Relaxed point defects in NbTaK2O6 (Cm)

Each is one defect in a periodic cell, named by the atoms that it adds and removes. Nearby atoms may have rearranged, and its site needn't be the most stable one. Unless it was free, the lattice is the bulk crystal's, which may come from another functional.

O in place of one Ta atom (K16Nb8O49Ta7, charge -1), loosely relaxed in r2SCAN:
80
Lattice="5.6601 5.6618 8.0042 5.6601 -5.6618 8.0042 5.6807 5.6618 -8.0089" pbc="T T T"
O 5.768 5.517 -5.68
O 5.928 5.313 -4.396
O 6.869 4.419 -4.123
O 7.213 7.194 -3.983
K 5.612 2.904 -2.047
O 8.403 2.864 -2.019
K 8.411 5.687 -2.049
Nb 5.67 5.654 -0.103
Nb 5.73 0.005 -0.008
O 4.179 1.407 0.03
O 7.021 1.419 0.017
Nb 2.864 2.814 0.03
O 7.04 4.226 0.044
O 9.854 4.246 0.015
O 9.864 7.081 0.027
Nb 8.509 8.448 0.031
O 9.869 1.399 0.08
Nb 8.52 2.875 0.05
K 2.831 0.028 2.029
O 5.592 -0.001 2.039
K 5.646 2.829 2.006
O 8.41 2.858 2.019
K 8.477 5.658 2.007
O 11.269 5.662 2.038
K 11.275 8.456 2.021
K 8.543 -0.009 2.11
K 11.329 2.756 2.106
Ta 5.701 5.582 3.9
O 9.711 -1.519 4.025
O 4.095 -1.381 4.025
O 6.942 -1.442 4.039
Ta 5.658 0.031 3.999
O 7.021 1.397 4.034
O 4.264 1.476 4.035
O 9.789 1.509 4.005
Ta 8.545 2.79 4.027
Ta 14.147 2.828 4.022
O 7.005 4.249 4.041
O 9.872 4.277 4.033
O 12.724 4.333 4.035
Ta 11.296 5.66 3.998
O 9.829 7.041 4.034
O 12.664 7.164 4.023
K 8.579 -0.012 5.921
K 11.332 2.721 5.917
K 5.633 -2.81 6.038
O 5.574 -0.006 6.023
K 5.64 2.817 6.016
O 8.405 2.858 6.044
K 8.484 5.656 6.018
O 11.266 5.671 6.021
K 14.118 5.665 6.036
O 8.369 -2.886 6.06
O 11.302 -0.014 6.115
O 14.177 2.915 6.061
Nb 5.648 5.648 7.864
O 6.996 -1.427 8.036
O 9.833 -1.421 8.017
Nb 5.717 -0.002 7.993
O 7.01 1.411 8.028
O 12.705 1.446 8.022
Nb 8.533 2.854 8.014
O 9.845 4.251 8.035
O 12.687 4.257 8.031
O 9.833 1.43 8.052
O 6.995 4.254 8.056
O 6.98 -4.274 8.161
O 15.553 4.285 8.158
O 8.491 -2.755 10.041
K 8.468 -0.01 10.005
K 11.311 2.833 10.005
O 14.045 2.788 10.04
O 11.264 0.013 10.05
O 8.404 2.839 10.067
Ta 8.573 2.721 12.025
Ta 14.118 2.807 12.03
O 9.859 -1.308 12.095
O 9.857 1.427 12.056
O 12.624 1.404 12.087
O 11.261 0.023 14.038

O in place of one Ta atom (K16Nb8O49Ta7, charge -3, atomic moments summing to 1.8 μB), loosely relaxed in r2SCAN:
80
Lattice="5.6601 5.6618 8.0042 5.6601 -5.6618 8.0042 5.6807 5.6618 -8.0089" pbc="T T T"
O 5.668 5.644 -4.572
Ta 8.496 2.849 -3.994
O 7.193 4.09 -3.956
K 5.65 2.938 -2.101
K 8.371 5.662 -2.107
O 8.511 2.756 -1.941
Nb 5.689 5.662 -0.117
Nb 5.721 0.004 0.007
O 4.178 1.4 0.034
O 7.018 1.41 0.031
Nb 2.873 2.819 0.012
Nb 8.531 2.865 0.019
O 7.044 4.221 0.01
O 9.865 4.245 0.034
O 9.866 7.077 0.034
Nb 8.528 8.463 0.015
O 9.876 1.386 0.121
O 5.596 -0.004 2.037
K 5.641 2.843 2.021
O 8.392 2.866 2.025
K 8.461 5.661 2.017
O 11.267 5.658 2.035
K 2.756 0.001 2.115
K 8.525 0 2.13
K 11.315 2.786 2.119
K 11.314 8.541 2.118
O 11.301 0.015 2.156
O 9.725 -1.55 4.049
O 4.242 -1.432 4.033
O 6.994 -1.422 4.035
Ta 5.658 0.004 4.014
O 4.244 1.43 4.031
O 6.995 1.418 4.036
O 9.728 1.545 4.047
Ta 14.149 2.816 4.004
Ta 8.484 2.852 4.016
O 9.852 4.285 4.033
O 12.712 4.288 4.033
Ta 11.327 5.665 4.014
O 9.852 7.034 4.032
O 12.709 7.034 4.034
O 12.853 1.568 4.056
O 6.987 4.273 4.061
K 8.579 -0.001 5.906
K 11.311 2.725 5.906
K 5.633 -2.828 6.005
O 5.584 -0.004 6.034
K 5.634 2.828 6.003
K 8.471 5.661 6.006
O 11.26 5.656 6.03
K 14.14 5.662 6.003
O 8.374 -2.888 6.06
O 11.275 -0.002 6.101
O 8.371 2.882 6.06
O 14.176 2.901 6.065
O 7.002 -1.421 8.038
O 9.836 -1.425 8.012
Nb 5.712 0.004 8.012
O 7 1.42 8.04
O 9.837 1.424 8.01
O 12.705 1.44 8.016
Nb 8.537 2.847 8.022
O 9.836 4.261 8.042
O 12.68 4.25 8.036
O 6.986 -4.261 8.118
O 6.987 4.259 8.117
O 15.537 4.274 8.131
O 8.479 -2.775 10.029
K 8.479 0 10.028
O 11.262 -0.001 10.023
O 8.476 2.769 10.028
K 11.301 2.819 10.026
O 14.053 2.788 10.031
Ta 11.28 -0.002 11.9
Ta 14.136 2.811 12.014
O 9.892 -1.371 12.084
O 9.889 1.369 12.077
O 12.646 1.385 12.073
O 11.277 -0.003 14.053
Nb 11.317 0 15.88

O in place of one Ta atom (K16Nb8O49Ta7, charge -5), loosely relaxed in r2SCAN:
80
Lattice="5.6601 5.6618 8.0042 5.6601 -5.6618 8.0042 5.6807 5.6618 -8.0089" pbc="T T T"
O 5.649 5.604 -4.889
Ta 8.489 2.852 -4.009
O 7.203 4.076 -3.803
K 5.643 2.948 -2.067
K 8.349 5.666 -2.081
O 8.513 2.752 -1.941
Nb 5.72 0.004 0.027
O 4.196 1.399 0.041
O 7.019 1.411 0.041
O 9.847 1.422 0.012
Nb 2.845 2.788 -0.009
Nb 8.534 2.863 -0.006
O 7.044 4.222 0.043
O 9.867 4.258 0.04
O 9.868 7.067 0.04
Nb 8.532 8.468 -0.008
O 11.317 0.008 1.779
O 5.595 -0.004 2.039
O 8.427 2.83 2.031
K 5.637 2.856 2.027
K 8.445 5.662 2.023
O 11.27 5.657 2.037
K 2.625 -0.001 2.182
K 8.663 -0.001 2.186
K 11.312 2.657 2.174
K 11.311 8.671 2.178
O 4.245 -1.427 4.025
O 6.99 -1.42 4.023
Ta 5.654 0.003 4.021
O 4.245 1.424 4.024
O 6.992 1.416 4.026
Ta 8.49 2.842 4.001
Ta 14.141 2.811 3.99
O 6.998 4.266 4.048
O 9.857 4.289 4.026
O 12.71 4.292 4.022
Ta 11.324 5.665 4.018
O 9.858 7.031 4.023
O 12.709 7.029 4.022
O 9.712 -1.564 4.189
O 9.721 1.558 4.156
O 12.856 1.578 4.172
K 8.591 0.004 5.935
K 11.305 2.709 5.931
K 5.634 -2.844 6.001
O 5.592 -0.003 6.033
K 5.634 2.846 6.002
K 8.452 5.662 6.002
O 11.268 5.658 6.031
K 14.157 5.661 6
O 8.384 -2.88 6.059
O 8.383 2.872 6.055
O 14.169 2.895 6.06
O 11.271 0.007 6.153
Nb 11.319 0.002 7.94
O 7.034 -4.213 8.001
O 7.007 -1.411 8.048
O 9.835 -1.427 8.048
Nb 5.708 0.005 8.032
O 7.004 1.414 8.05
Nb 8.507 2.881 8
O 7.034 4.219 8.001
O 12.681 4.25 8.045
O 15.508 4.242 8.016
O 9.854 4.262 8.047
O 9.832 1.43 8.052
O 12.705 1.441 8.053
O 8.448 -2.809 10.036
K 8.491 0.001 10.033
O 8.439 2.812 10.037
K 11.297 2.805 10.033
O 14.096 2.832 10.036
O 11.267 0.001 10.065
Ta 11.284 -0.003 11.984
Ta 14.141 2.819 12.001
O 9.885 -1.384 12.074
O 9.884 1.378 12.07
O 12.66 1.391 12.066
O 11.279 -0.004 14.001
Nb 11.304 0.007 15.946

O in place of one Ta atom (K16Nb8O49Ta7, charge -2, atomic moments summing to 0.9 μB), loosely relaxed in r2SCAN:
80
Lattice="5.6601 5.6618 8.0042 5.6601 -5.6618 8.0042 5.6807 5.6618 -8.0089" pbc="T T T"
O 5.807 5.506 -5.773
O 5.991 5.305 -4.439
O 6.944 4.345 -4.149
K 5.611 2.924 -2.069
K 8.387 5.69 -2.074
O 8.4 2.864 -2.014
Nb 5.673 5.656 -0.098
Nb 5.726 0.008 -0.006
O 4.181 1.404 0.033
O 7.021 1.418 0.018
Nb 2.861 2.814 0.015
Nb 8.52 2.873 0.046
O 9.853 4.245 0.017
O 9.863 7.077 0.03
Nb 8.513 8.455 0.016
O 9.866 1.403 0.09
O 7.037 4.225 0.051
K 2.822 0.038 2.046
O 5.592 0 2.038
K 5.643 2.837 2.013
O 8.404 2.861 2.019
K 8.468 5.659 2.011
O 11.263 5.662 2.035
K 11.266 8.471 2.037
K 8.583 -0.021 2.134
K 11.337 2.724 2.128
Ta 5.685 5.601 3.921
O 4.116 -1.388 4.02
O 6.936 -1.439 4.036
Ta 5.664 0.022 4.001
O 7.016 1.403 4.032
O 4.26 1.466 4.033
O 9.779 1.505 4.005
Ta 8.543 2.797 4.025
Ta 14.164 2.832 4.008
O 7.002 4.261 4.047
O 9.873 4.268 4.031
O 12.728 4.348 4.032
Ta 11.31 5.664 3.999
O 9.817 7.02 4.033
O 12.656 7.152 4.021
O 9.688 -1.55 4.075
O 12.857 1.607 4.079
K 8.586 -0.013 5.914
K 11.328 2.723 5.917
K 5.624 -2.819 6.033
O 5.57 -0.008 6.025
K 5.639 2.822 6.01
O 8.406 2.852 6.039
K 8.476 5.657 6.012
O 11.264 5.672 6.024
K 14.129 5.672 6.03
O 8.356 -2.894 6.069
O 11.299 -0.013 6.119
O 14.186 2.924 6.071
Nb 5.659 5.641 7.905
O 6.993 -1.427 8.04
O 9.832 -1.42 8.018
Nb 5.71 -0.001 7.997
O 7.007 1.409 8.03
O 9.834 1.425 8.044
O 12.703 1.445 8.024
Nb 8.533 2.851 8.011
O 7.004 4.24 8.032
O 9.843 4.252 8.036
O 12.684 4.259 8.037
O 6.987 -4.269 8.142
O 15.545 4.279 8.147
O 8.489 -2.759 10.036
K 8.471 -0.008 10.012
O 8.415 2.823 10.046
K 11.307 2.827 10.012
O 14.043 2.787 10.038
O 11.254 0.019 10.058
Ta 8.543 2.763 12.014
Ta 14.121 2.804 12.018
O 9.871 -1.298 12.108
O 9.824 1.445 12.053
O 12.588 1.409 12.101
O 11.255 0.024 14.068

O in place of one Ta atom (K16Nb8O49Ta7, charge -4, atomic moments summing to 0.9 μB), loosely relaxed in r2SCAN:
80
Lattice="5.6601 5.6618 8.0042 5.6601 -5.6618 8.0042 5.6807 5.6618 -8.0089" pbc="T T T"
O 5.664 5.628 -4.761
Ta 8.487 2.854 -3.994
O 7.184 4.099 -3.941
K 5.647 2.949 -2.093
K 8.355 5.662 -2.101
O 8.498 2.767 -1.945
Nb 5.672 5.656 -0.089
Nb 5.721 0.006 0.017
O 4.194 1.402 0.039
O 7.026 1.405 0.038
Nb 2.854 2.798 -0.016
Nb 8.531 2.868 0.017
O 7.045 4.217 0.028
O 9.869 4.244 0.039
O 9.861 7.062 0.038
Nb 8.528 8.465 -0.014
O 9.864 1.401 0.07
O 11.309 0.012 1.912
O 5.594 -0.005 2.038
K 5.639 2.849 2.025
O 8.403 2.853 2.027
K 8.453 5.661 2.022
O 11.268 5.658 2.037
K 2.694 0.014 2.145
K 11.329 2.725 2.142
K 11.297 8.603 2.142
K 8.593 -0.016 2.152
O 4.235 -1.425 4.033
O 6.981 -1.429 4.026
Ta 5.656 0.002 4.017
O 4.253 1.433 4.023
O 7.002 1.411 4.034
Ta 8.494 2.839 4.015
Ta 14.154 2.821 3.982
O 9.86 4.277 4.032
O 12.72 4.304 4.023
Ta 11.326 5.665 4.015
O 9.848 7.022 4.024
O 12.704 7.04 4.032
O 9.738 1.539 4.052
O 6.997 4.268 4.061
O 9.699 -1.573 4.173
O 12.868 1.599 4.177
K 8.588 0.002 5.917
K 11.307 2.718 5.919
K 5.63 -2.835 6.007
O 5.588 -0.003 6.035
K 5.638 2.836 6.004
K 8.463 5.657 6.006
O 11.264 5.655 6.032
K 14.149 5.665 6.005
O 8.375 -2.887 6.066
O 11.273 0.004 6.13
O 8.389 2.865 6.056
O 14.18 2.905 6.068
O 7.019 -4.226 8.034
O 7.009 -1.407 8.045
O 9.838 -1.423 8.037
Nb 5.71 0.008 8.022
O 6.998 1.427 8.047
O 9.834 1.427 8.034
O 12.701 1.434 8.04
Nb 8.53 2.857 8.021
O 12.672 4.243 8.042
O 9.838 4.263 8.047
O 7.008 4.246 8.062
O 15.516 4.249 8.05
O 8.461 -2.795 10.034
K 8.486 0 10.032
O 8.463 2.783 10.031
K 11.299 2.811 10.032
O 14.076 2.813 10.036
O 11.268 0 10.057
Ta 11.284 -0.003 11.949
Ta 14.131 2.807 11.992
O 9.896 -1.37 12.108
O 9.883 1.379 12.072
O 12.647 1.382 12.099
O 11.274 0 14.055
Nb 11.313 -0.001 15.932

O in place of one Nb atom (K16Nb7O49Ta8, charge -1), loosely relaxed in r2SCAN:
80
Lattice="5.6601 5.6618 8.0042 5.6601 -5.6618 8.0042 5.6807 5.6618 -8.0089" pbc="T T T"
Ta 2.816 2.803 -3.961
Ta 8.494 2.852 -3.997
O 7.048 4.235 -4.036
Ta 8.489 8.467 -3.995
K 8.481 5.657 -2.014
K 5.639 2.916 -1.949
O 8.372 2.892 -1.943
Nb 0.143 -0.004 0.029
Nb 5.666 0.001 0.016
O 4.19 1.376 0.031
O 9.836 1.403 0.029
O 6.998 1.463 0.032
Nb 8.61 2.752 0.023
Nb 2.928 2.891 0.022
O 9.834 4.245 0.033
O 6.966 4.541 0.023
O 6.249 5.646 0.007
O 6.978 6.745 0.026
O 9.841 7.076 0.032
Nb 8.609 8.571 0.024
K 2.823 -0.004 2.034
O 5.609 -0.008 2.047
K 8.462 -0.003 2.046
O 11.253 -0.006 1.989
K 11.334 2.834 2.037
K 5.629 2.922 1.999
O 8.364 2.894 2.007
O 11.277 5.654 2.047
K 11.334 8.481 2.038
K 8.474 5.657 2.067
O 4.196 -1.423 4.044
O 7.029 -1.415 4.025
O 9.842 -1.44 3.953
Ta 5.675 0 4.019
Ta 11.301 -0.006 4.031
O 4.196 1.411 4.043
O 7.027 1.406 4.026
O 9.842 1.432 3.951
O 12.707 1.421 3.969
Ta 8.481 2.854 4.043
O 9.866 4.239 4.027
O 12.699 4.246 4.045
Ta 11.346 5.662 4.02
O 9.868 7.074 4.027
O 12.696 7.07 4.046
O 7.037 4.235 4.095
O 11.309 -0.002 5.861
K 5.656 -2.829 6.023
O 8.441 -2.832 6
O 5.596 -0.008 6.024
K 5.656 2.821 6.023
O 8.441 2.818 6
K 8.486 5.657 6.026
O 11.276 5.654 6.024
K 14.128 5.659 6.014
K 8.597 -0.004 6.077
K 11.302 2.737 6.058
O 14.033 2.756 6.062
O 6.993 -4.236 8.044
O 9.814 -1.482 8.033
O 6.989 -1.426 8.035
Nb 5.704 0.001 8.022
O 6.994 1.412 8.035
O 9.817 1.475 8.034
Nb 8.593 2.769 8.025
O 6.99 4.223 8.045
O 12.66 4.189 8.036
O 9.85 4.277 8.035
O 15.492 4.259 8.033
K 8.592 -0.004 9.983
K 11.293 2.731 10.001
O 14.027 2.754 10.009
O 8.441 -2.827 10.074
O 8.441 2.812 10.075
O 11.292 -0.002 10.209
Ta 11.289 -0.006 12.035
O 9.832 -1.44 12.122
O 9.832 1.43 12.126
O 12.697 1.419 12.098
O 11.245 -0.007 14.083

O in place of one Nb atom (K16Nb7O49Ta8, charge -3), loosely relaxed in r2SCAN:
80
Lattice="5.6601 5.6618 8.0042 5.6601 -5.6618 8.0042 5.6807 5.6618 -8.0089" pbc="T T T"
Ta 8.509 2.836 -3.983
O 7.038 4.261 -3.862
O 8.504 2.762 -1.984
K 8.536 5.637 -2.007
K 5.663 2.942 -1.873
O 6.401 5.919 -0.673
Nb 5.687 0.001 0.021
O 7.065 1.292 0.042
O 4.204 1.385 0.044
Nb 2.914 2.873 0.038
Nb 8.509 2.853 0.009
O 9.911 4.203 0.039
O 9.755 7 0.029
Nb 8.513 8.493 0.017
O 9.836 1.266 0.127
O 7.089 3.929 0.135
K 8.321 5.631 1.919
K 2.795 0.002 2.026
K 8.482 -0.022 2.045
K 11.312 2.825 2.025
K 5.634 2.931 1.973
K 11.292 8.503 2.039
O 5.604 -0.024 2.062
O 11.3 -0.024 2.131
O 8.511 2.76 2.106
O 11.244 5.665 2.056
O 4.2 -1.419 4.048
O 7.037 -1.413 4.04
Ta 5.675 0.005 4.016
Ta 11.324 0.017 4.008
O 4.209 1.417 4.031
O 7.033 1.398 4.046
O 12.728 1.43 4.003
Ta 14.161 2.83 4.027
Ta 8.485 2.852 4.021
O 9.86 4.257 4.041
O 12.697 4.261 4.027
Ta 11.329 5.681 4.014
O 9.87 7.088 4.037
O 12.687 7.081 4.046
Ta 8.471 -2.853 4.055
O 9.876 -1.409 4.104
O 9.878 1.411 4.089
O 7.046 4.226 4.059
O 8.408 -2.863 6.013
K 5.642 -2.842 6.039
O 5.593 -0.007 6.023
K 5.632 2.842 6.037
O 14.133 2.845 5.996
O 8.395 2.851 6.022
K 11.239 2.902 6.008
K 8.455 5.664 6.04
O 11.261 5.662 6.018
K 14.151 5.654 6.034
K 8.582 0.021 6.139
O 11.316 0.297 6.065
O 12.49 1.577 7.804
Nb 5.677 -5.619 7.978
O 9.778 -1.482 8.003
O 7 -1.403 8.049
Nb 5.682 -0.008 8.029
Nb 8.515 2.839 8.015
O 12.66 4.197 8.045
O 15.491 4.172 8.044
O 9.821 4.287 8.048
O 6.98 -4.25 8.078
O 6.909 1.446 8.053
O 9.664 1.48 8.101
O 6.925 4.229 8.116
K 8.59 0.001 9.949
K 11.26 2.7 9.941
O 8.432 -2.828 10.069
O 14.064 2.791 10.055
O 8.372 2.871 10.11
O 11.308 0.011 10.167
Ta 11.303 -0.007 11.955
O 9.85 -1.42 12.063
O 9.847 1.424 12.055
O 12.71 1.426 12.088
O 11.26 -0.014 14.079

O in place of one Nb atom (K16Nb7O49Ta8, charge -5), loosely relaxed in r2SCAN:
80
Lattice="5.6601 5.6618 8.0042 5.6601 -5.6618 8.0042 5.6807 5.6618 -8.0089" pbc="T T T"
Ta 8.501 2.826 -3.982
O 7.066 4.232 -4.008
Ta 5.684 5.668 -3.961
O 8.479 2.811 -2.015
K 5.621 2.955 -1.921
K 8.331 5.651 -1.895
Nb 5.664 0.02 0.017
Nb 11.344 0.028 0.028
O 7.071 1.294 0.032
O 9.86 1.35 0.035
O 4.21 1.409 0.033
Nb 8.475 2.863 0.016
O 6.997 3.865 0.033
O 9.851 4.275 0.03
Nb 11.311 5.688 0.015
O 6.596 6.012 0.009
O 9.891 7.083 0.03
K 8.317 5.65 1.937
K 2.777 0.004 2.007
K 8.495 0.008 2.02
O 11.243 -0.024 2.006
K 11.304 2.813 2.002
K 5.613 2.951 1.978
K 11.311 8.517 2.005
O 5.596 -0.013 2.058
O 8.469 2.815 2.073
O 11.261 5.657 2.057
Ta 8.495 -2.821 4.018
O 4.198 -1.411 4.033
O 7.017 -1.413 4.039
O 9.841 -1.447 3.971
Ta 5.644 -0.004 4.023
O 4.193 1.405 4.037
O 7.02 1.407 4.035
O 9.853 1.44 3.989
O 12.714 1.428 4.013
Ta 8.49 2.827 4.021
Ta 14.165 2.841 4.03
O 12.686 4.249 4.033
O 9.868 4.251 4.04
Ta 5.671 5.667 4.014
Ta 11.313 5.658 4.021
O 9.862 7.065 4.036
O 12.689 7.069 4.037
O 7.052 4.233 4.072
O 11.158 -0.062 5.817
O 8.426 -2.837 6.003
O 5.585 -0.005 6.013
O 8.426 2.832 5.998
O 14.121 2.856 5.995
O 11.26 5.649 6.013
K 14.16 5.67 6.037
K 5.629 -2.848 6.058
K 8.586 0.006 6.117
K 11.292 2.664 6.116
K 5.636 2.854 6.054
K 8.443 5.665 6.056
O 7.002 -4.248 8.044
Nb 8.527 -2.773 8.025
O 9.735 -1.463 8.047
O 6.964 -1.418 8.037
O 6.984 1.412 8.037
O 9.748 1.507 8.043
O 12.826 1.59 8.032
Nb 8.527 2.816 8.024
Nb 14.156 2.899 8.027
O 15.553 4.238 8.035
O 6.994 4.25 8.043
O 9.842 4.283 8.037
O 12.683 4.268 8.037
K 11.285 2.671 9.948
K 8.576 0.007 9.952
O 8.42 -2.837 10.076
O 8.422 2.83 10.075
O 14.109 2.851 10.076
O 11.163 -0.05 10.239
O 9.833 -1.444 12.099
O 9.843 1.438 12.085
O 12.7 1.426 12.064
O 11.23 -0.021 14.067

O in place of one Nb atom (K16Nb7O49Ta8, charge -2, atomic moments summing to 0.9 μB), loosely relaxed in r2SCAN:
80
Lattice="5.6601 5.6618 8.0042 5.6601 -5.6618 8.0042 5.6807 5.6618 -8.0089" pbc="T T T"
O 7.051 4.235 -4.055
Ta 2.831 2.816 -3.969
Ta 8.506 2.841 -3.993
Ta 8.503 8.479 -3.991
O 8.377 2.891 -1.953
K 8.455 5.657 -2.006
K 5.649 2.951 -1.934
Nb 0.13 -0.004 0.029
Nb 5.671 0.001 0.015
O 4.193 1.374 0.032
O 9.816 1.427 0.028
O 6.996 1.458 0.032
Nb 8.59 2.787 0.021
Nb 2.926 2.887 0.021
O 9.861 4.243 0.034
O 7.035 4.515 0.038
O 6.301 5.657 0.024
O 7.042 6.793 0.04
O 9.865 7.071 0.032
Nb 8.584 8.533 0.022
K 2.822 -0.004 2.026
O 5.61 -0.01 2.047
K 8.462 -0.004 2.031
O 11.188 -0.008 1.951
K 11.335 2.831 2.029
O 8.37 2.89 2.015
K 5.64 2.955 1.987
O 11.281 5.654 2.048
K 11.334 8.486 2.029
K 8.451 5.657 2.065
O 9.835 -1.453 3.931
O 9.835 1.443 3.93
O 12.71 1.418 3.949
O 4.196 -1.419 4.042
O 7.025 -1.417 4.025
Ta 5.673 0 4.018
Ta 11.328 -0.003 4.019
O 4.197 1.407 4.041
O 7.023 1.406 4.026
Ta 8.495 2.842 4.035
O 9.867 4.243 4.029
O 12.695 4.244 4.044
Ta 11.344 5.662 4.021
O 9.869 7.069 4.03
O 12.693 7.07 4.045
O 7.04 4.234 4.113
O 11.227 -0.006 5.807
K 5.657 -2.834 6.03
O 8.449 -2.828 6.002
O 5.6 -0.009 6.023
K 5.656 2.827 6.029
O 8.447 2.814 6.001
K 8.483 5.658 6.033
O 11.276 5.652 6.023
K 14.13 5.659 6.026
K 8.603 -0.003 6.075
K 11.31 2.701 6.072
O 14.04 2.755 6.051
O 6.993 -4.237 8.04
O 9.813 -1.483 8.035
O 6.999 -1.423 8.036
Nb 5.705 0.002 8.022
O 7.001 1.411 8.037
O 9.812 1.475 8.037
Nb 8.592 2.773 8.024
O 6.988 4.221 8.041
O 12.657 4.191 8.036
O 15.472 4.226 8.031
O 9.851 4.279 8.036
K 8.599 -0.003 9.986
K 11.302 2.7 9.991
O 14.035 2.756 10.02
O 8.446 -2.826 10.073
O 8.444 2.811 10.073
O 11.221 -0.005 10.262
Ta 11.317 -0.003 12.05
O 9.824 -1.452 12.138
O 9.824 1.441 12.14
O 12.7 1.419 12.117
O 11.179 -0.008 14.109

O in place of one Nb atom (K16Nb7O49Ta8, charge -4, atomic moments summing to 0.9 μB), loosely relaxed in r2SCAN:
80
Lattice="5.6601 5.6618 8.0042 5.6601 -5.6618 8.0042 5.6807 5.6618 -8.0089" pbc="T T T"
Ta 8.493 2.843 -3.983
O 7.063 4.227 -4.005
O 8.482 2.797 -2.011
K 5.643 2.954 -1.917
K 8.361 5.645 -1.913
O 6.453 6.041 -0.103
Nb 5.678 0.016 0.017
O 7.069 1.291 0.031
O 9.843 1.307 0.039
O 4.218 1.407 0.033
Nb 2.904 2.898 0.026
Nb 8.496 2.862 0.016
O 9.876 4.246 0.032
Nb 11.34 5.674 0.016
O 9.816 7.043 0.032
O 9.877 9.862 0.025
O 7.032 3.886 0.064
K 8.333 5.639 1.941
K 2.784 0.003 2.015
K 8.491 0.008 2.032
O 11.26 -0.026 2.006
K 11.306 2.818 2.012
K 5.63 2.939 1.988
K 11.317 8.511 2.02
O 5.596 -0.016 2.058
O 8.482 2.795 2.077
O 11.255 5.654 2.054
Ta 8.481 -2.838 4.034
O 4.196 -1.413 4.039
O 7.022 -1.415 4.038
O 9.84 -1.445 3.976
Ta 5.653 0.002 4.025
Ta 11.317 0.007 4.044
O 4.193 1.408 4.043
O 7.019 1.403 4.038
O 9.853 1.427 4.01
O 12.716 1.431 3.989
Ta 8.484 2.843 4.022
Ta 14.152 2.827 4.023
O 9.867 4.249 4.039
O 12.692 4.248 4.035
Ta 11.321 5.665 4.019
O 9.862 7.069 4.033
O 12.688 7.067 4.037
O 7.051 4.228 4.073
O 11.255 -0.024 5.84
K 5.631 -2.843 6.049
O 8.439 -2.831 6.003
O 5.581 -0.008 6.018
K 5.642 2.849 6.041
O 8.418 2.833 6.002
O 14.09 2.819 6.022
O 11.259 5.646 6.014
K 8.451 5.664 6.048
K 14.157 5.67 6.027
K 8.606 0.015 6.112
K 11.265 2.731 6.07
Nb 5.703 -5.599 8.033
O 7.011 -4.232 8.044
O 9.772 -1.459 8.045
O 6.991 -1.407 8.038
O 6.944 1.426 8.038
O 9.705 1.488 8.05
O 12.62 1.623 8.04
Nb 8.529 2.833 8.023
Nb 14.206 2.905 8.033
O 12.699 4.245 8.036
O 9.844 4.28 8.038
O 6.965 4.238 8.051
K 8.594 0.015 9.963
K 11.254 2.728 9.993
O 14.079 2.806 10.049
O 8.433 -2.829 10.074
O 8.414 2.831 10.076
O 11.27 -0.022 10.212
Ta 11.307 0.005 12.008
O 9.835 -1.44 12.096
O 9.844 1.424 12.069
O 12.705 1.428 12.089
O 11.251 -0.025 14.073

K in place of one O atom (K17Nb8O47Ta8, charge +3), loosely relaxed in r2SCAN:
80
Lattice="5.6601 5.6618 8.0042 5.6601 -5.6618 8.0042 5.6807 5.6618 -8.0089" pbc="T T T"
Ta 5.667 5.647 -4.051
Ta 8.523 2.803 -3.962
O 7.055 4.254 -3.969
K 5.72 2.829 -2.026
O 8.466 2.78 -1.952
K 8.531 5.608 -2.047
Nb 3.081 3.076 -0.103
Nb 5.789 5.681 -0.052
Nb 8.447 8.32 -0.056
Nb 11.055 11.035 -0.104
Nb 5.745 -0.013 0.032
O 7.028 1.434 0.043
Nb 8.578 2.824 0.038
O 9.851 4.24 0.043
O 7.069 4.282 0.013
O 9.84 7.033 0.014
O 4.039 1.44 0.079
O 10.054 1.457 0.084
O 11.132 -0.136 2.023
K 5.688 2.813 2.049
K 11.337 8.441 2.048
O 5.627 -0.003 2.059
K 8.435 0.009 2.062
O 8.425 2.827 2.052
K 8.493 5.644 2.064
O 11.264 5.675 2.052
K 3.059 -0.246 2.184
K 11.054 3.089 2.225
O 12.699 1.415 3.78
Ta 5.67 5.665 3.946
Ta 8.507 8.496 3.944
O 7.051 -1.411 4.037
Ta 5.695 -0.007 4.045
O 4.19 1.407 4.033
O 9.864 1.44 4.044
Ta 2.851 2.848 3.96
O 7.005 4.245 4.04
O 12.682 4.253 4.047
O 9.866 7.101 4.041
O 4.23 -1.466 4.08
O 9.865 -1.419 4.109
O 7.026 1.41 4.056
Ta 8.474 2.843 4.064
O 9.815 4.281 4.091
Ta 11.329 5.692 4.061
O 12.697 7.075 4.05
K 5.629 -2.825 5.973
K 8.485 0.071 5.963
O 11.386 0.094 6.008
O 14.029 2.727 6.011
K 5.642 2.757 5.978
K 11.286 2.859 5.984
K 8.476 5.659 6.009
O 11.244 5.704 6.046
K 14.078 5.657 5.96
O 8.376 -2.864 6.056
O 5.629 -0.032 6.055
O 8.382 2.844 6.05
O 9.922 -1.245 7.876
O 15.382 4.177 7.866
Nb 5.727 -0.02 8.045
O 7.019 1.371 8.049
O 9.856 1.439 8.022
Nb 8.576 2.83 8.039
O 9.842 4.259 8.044
O 12.673 4.259 8.018
O 6.979 -1.594 8.091
O 12.616 1.504 8.131
O 6.996 4.384 8.08
K 7.02 -4.244 9.053
O 8.571 -2.668 10.029
O 11.257 -0.026 10.026
O 14.148 2.86 10.024
K 8.468 0.048 10.065
O 8.423 2.811 10.062
K 11.302 2.842 10.062
O 9.851 1.393 12.04
O 12.694 1.414 12.008
O 9.862 -1.413 12.122
O 11.316 0.076 14.063
